Relaxed point defects in WS2 (P63/mmc)

Each is one defect in a periodic cell, named by the atoms that it adds and removes. Nearby atoms may have rearranged, and its site needn't be the most stable one. Unless it was free, the lattice is the bulk crystal's, which may come from another functional.

As in place of one S atom (AsS75W38, charge -1), relaxed in r2SCAN+rVV10:
114
Lattice="-11.0948 -8.2358 0 -12.6798 5.4905 0 -6.3399 0 -12.4916" pbc="T T T"
S -15.851 -7.322 -10.932
S -23.775 -4.578 -10.931
S -20.606 -4.577 -10.932
S -17.436 -4.578 -10.932
S -14.265 -4.576 -10.932
S -25.36 -1.832 -10.931
S -22.19 -1.832 -10.93
S -19.021 -1.831 -10.931
S -15.85 -1.831 -10.931
S -12.68 -1.831 -10.93
S -9.511 -1.832 -10.931
S -23.775 0.914 -10.93
S -20.606 0.913 -10.93
S -17.435 0.913 -10.93
S -14.265 0.914 -10.931
S -11.096 0.914 -10.932
S -7.925 0.914 -10.932
S -19.021 3.658 -10.931
S -15.85 3.658 -10.932
W -17.435 -6.407 -9.367
W -14.264 -6.406 -9.371
W -25.36 -3.661 -9.369
W -22.19 -3.661 -9.369
W -19.02 -3.661 -9.37
W -15.85 -3.661 -9.371
W -12.679 -3.661 -9.369
W -23.774 -0.916 -9.368
W -20.605 -0.916 -9.368
W -17.435 -0.916 -9.368
W -14.264 -0.916 -9.368
W -11.095 -0.916 -9.368
W -7.925 -0.916 -9.37
W -22.19 1.829 -9.368
W -19.019 1.829 -9.368
W -15.849 1.829 -9.368
W -12.68 1.829 -9.368
W -9.51 1.829 -9.37
W -17.434 4.574 -9.371
S -15.848 -7.324 -7.808
S -20.605 -4.577 -7.806
S -17.435 -4.575 -7.808
S -14.266 -4.577 -7.807
S -11.095 -4.577 -7.806
S -25.361 -1.832 -7.807
S -22.19 -1.832 -7.806
S -19.02 -1.832 -7.806
S -15.85 -1.832 -7.806
S -12.68 -1.832 -7.806
S -9.51 -1.831 -7.806
S -20.605 0.914 -7.806
S -17.435 0.913 -7.806
S -14.265 0.914 -7.806
S -11.095 0.914 -7.806
S -7.927 0.913 -7.807
S -19.02 3.659 -7.807
S -15.851 3.659 -7.806
S -12.68 3.659 -7.806
As -17.434 -6.405 -4.878
S -14.263 -6.405 -4.68
S -11.095 -6.403 -4.681
S -22.194 -3.657 -4.68
S -19.02 -3.659 -4.68
S -15.848 -3.659 -4.679
S -12.674 -3.656 -4.681
S -9.506 -3.66 -4.681
S -20.605 -0.918 -4.68
S -17.433 -0.92 -4.676
S -14.261 -0.915 -4.679
S -11.09 -0.912 -4.677
S -7.924 -0.917 -4.679
S -4.754 -0.917 -4.679
S -19.018 1.824 -4.68
S -15.85 1.829 -4.679
S -12.68 1.833 -4.679
S -9.511 1.832 -4.679
S -14.269 4.578 -4.677
W -12.677 -7.318 -3.115
W -20.612 -4.571 -3.12
W -17.434 -4.569 -3.122
W -14.256 -4.57 -3.121
W -11.091 -4.574 -3.119
W -7.925 -4.58 -3.118
W -22.193 -1.828 -3.118
W -19.023 -1.83 -3.115
W -15.844 -1.829 -3.115
W -12.675 -1.828 -3.118
W -9.509 -1.834 -3.115
W -6.34 -1.839 -3.12
W -17.435 0.91 -3.117
W -14.265 0.915 -3.118
W -11.099 0.918 -3.115
W -7.933 0.91 -3.122
W -4.748 0.911 -3.123
W -15.851 3.655 -3.115
W -12.684 3.663 -3.118
S -14.26 -6.397 -1.558
S -11.093 -6.402 -1.556
S -22.193 -3.657 -1.557
S -19.027 -3.661 -1.557
S -15.84 -3.66 -1.558
S -12.674 -3.657 -1.557
S -9.506 -3.662 -1.555
S -6.339 -3.665 -1.556
S -20.607 -0.916 -1.556
S -17.433 -0.918 -1.556
S -14.259 -0.914 -1.556
S -11.091 -0.913 -1.556
S -7.92 -0.922 -1.557
S -4.758 -0.922 -1.557
S -15.85 1.826 -1.556
S -12.682 1.834 -1.556
S -9.514 1.838 -1.557
S -6.34 1.83 -1.581
S -14.267 4.578 -1.556

As in place of one S atom (AsS75W38, atomic moments summing to 0.9 μB), loosely relaxed in r2SCAN+rVV10:
114
Lattice="-11.0948 -8.2358 0 -12.6798 5.4905 0 -6.3399 0 -12.4916" pbc="T T T"
S -15.85 -7.32 -10.93
S -23.775 -4.575 -10.93
S -20.605 -4.575 -10.93
S -17.435 -4.575 -10.93
S -14.265 -4.574 -10.93
S -25.36 -1.83 -10.93
S -22.19 -1.83 -10.929
S -19.02 -1.829 -10.929
S -15.85 -1.829 -10.93
S -12.68 -1.829 -10.929
S -9.511 -1.829 -10.929
S -23.775 0.916 -10.929
S -20.605 0.916 -10.928
S -17.435 0.916 -10.929
S -14.265 0.916 -10.93
S -11.096 0.916 -10.93
S -7.925 0.916 -10.93
S -19.02 3.661 -10.929
S -15.85 3.66 -10.93
W -17.435 -6.405 -9.367
W -14.264 -6.404 -9.369
W -25.359 -3.66 -9.368
W -22.19 -3.66 -9.367
W -19.02 -3.659 -9.368
W -15.849 -3.659 -9.369
W -12.679 -3.659 -9.368
W -23.774 -0.914 -9.367
W -20.605 -0.914 -9.367
W -17.435 -0.914 -9.367
W -14.265 -0.914 -9.368
W -11.095 -0.914 -9.368
W -7.925 -0.914 -9.368
W -22.19 1.832 -9.367
W -19.02 1.831 -9.367
W -15.849 1.831 -9.368
W -12.68 1.831 -9.368
W -9.51 1.831 -9.368
W -17.434 4.576 -9.369
S -15.85 -7.321 -7.809
S -20.606 -4.575 -7.807
S -17.436 -4.575 -7.809
S -14.266 -4.575 -7.807
S -11.096 -4.576 -7.806
S -25.361 -1.83 -7.807
S -22.191 -1.83 -7.806
S -19.021 -1.83 -7.807
S -15.851 -1.83 -7.807
S -12.681 -1.83 -7.807
S -9.511 -1.83 -7.807
S -20.606 0.916 -7.806
S -17.436 0.915 -7.807
S -14.266 0.915 -7.806
S -11.096 0.915 -7.807
S -7.926 0.915 -7.808
S -19.021 3.661 -7.807
S -15.851 3.66 -7.807
S -12.681 3.66 -7.807
As -17.435 -6.406 -4.877
S -14.261 -6.404 -4.682
S -11.095 -6.402 -4.682
S -22.197 -3.656 -4.681
S -19.023 -3.657 -4.682
S -15.846 -3.658 -4.681
S -12.672 -3.655 -4.682
S -9.506 -3.661 -4.682
S -20.605 -0.917 -4.681
S -17.433 -0.922 -4.677
S -14.26 -0.915 -4.68
S -11.089 -0.911 -4.678
S -7.924 -0.92 -4.681
S -4.753 -0.922 -4.682
S -19.018 1.821 -4.681
S -15.85 1.827 -4.679
S -12.681 1.834 -4.68
S -9.514 1.833 -4.68
S -14.27 4.578 -4.678
W -12.678 -7.318 -3.119
W -20.615 -4.57 -3.125
W -17.436 -4.571 -3.13
W -14.256 -4.57 -3.127
W -11.092 -4.574 -3.122
W -7.926 -4.58 -3.121
W -22.194 -1.828 -3.122
W -19.025 -1.832 -3.119
W -15.844 -1.831 -3.118
W -12.675 -1.828 -3.121
W -9.51 -1.836 -3.119
W -6.34 -1.842 -3.125
W -17.435 0.906 -3.121
W -14.265 0.914 -3.121
W -11.1 0.918 -3.118
W -7.937 0.907 -3.128
W -4.751 0.909 -3.131
W -15.852 3.654 -3.118
W -12.687 3.664 -3.121
S -14.263 -6.398 -1.567
S -11.095 -6.402 -1.561
S -22.195 -3.658 -1.562
S -19.028 -3.663 -1.565
S -15.842 -3.663 -1.566
S -12.675 -3.658 -1.563
S -9.507 -3.663 -1.56
S -6.339 -3.667 -1.562
S -20.608 -0.917 -1.561
S -17.434 -0.92 -1.561
S -14.259 -0.915 -1.561
S -11.091 -0.913 -1.561
S -7.92 -0.924 -1.563
S -4.76 -0.923 -1.564
S -15.851 1.825 -1.561
S -12.683 1.834 -1.561
S -9.515 1.838 -1.564
S -6.342 1.828 -1.59
S -14.269 4.578 -1.562
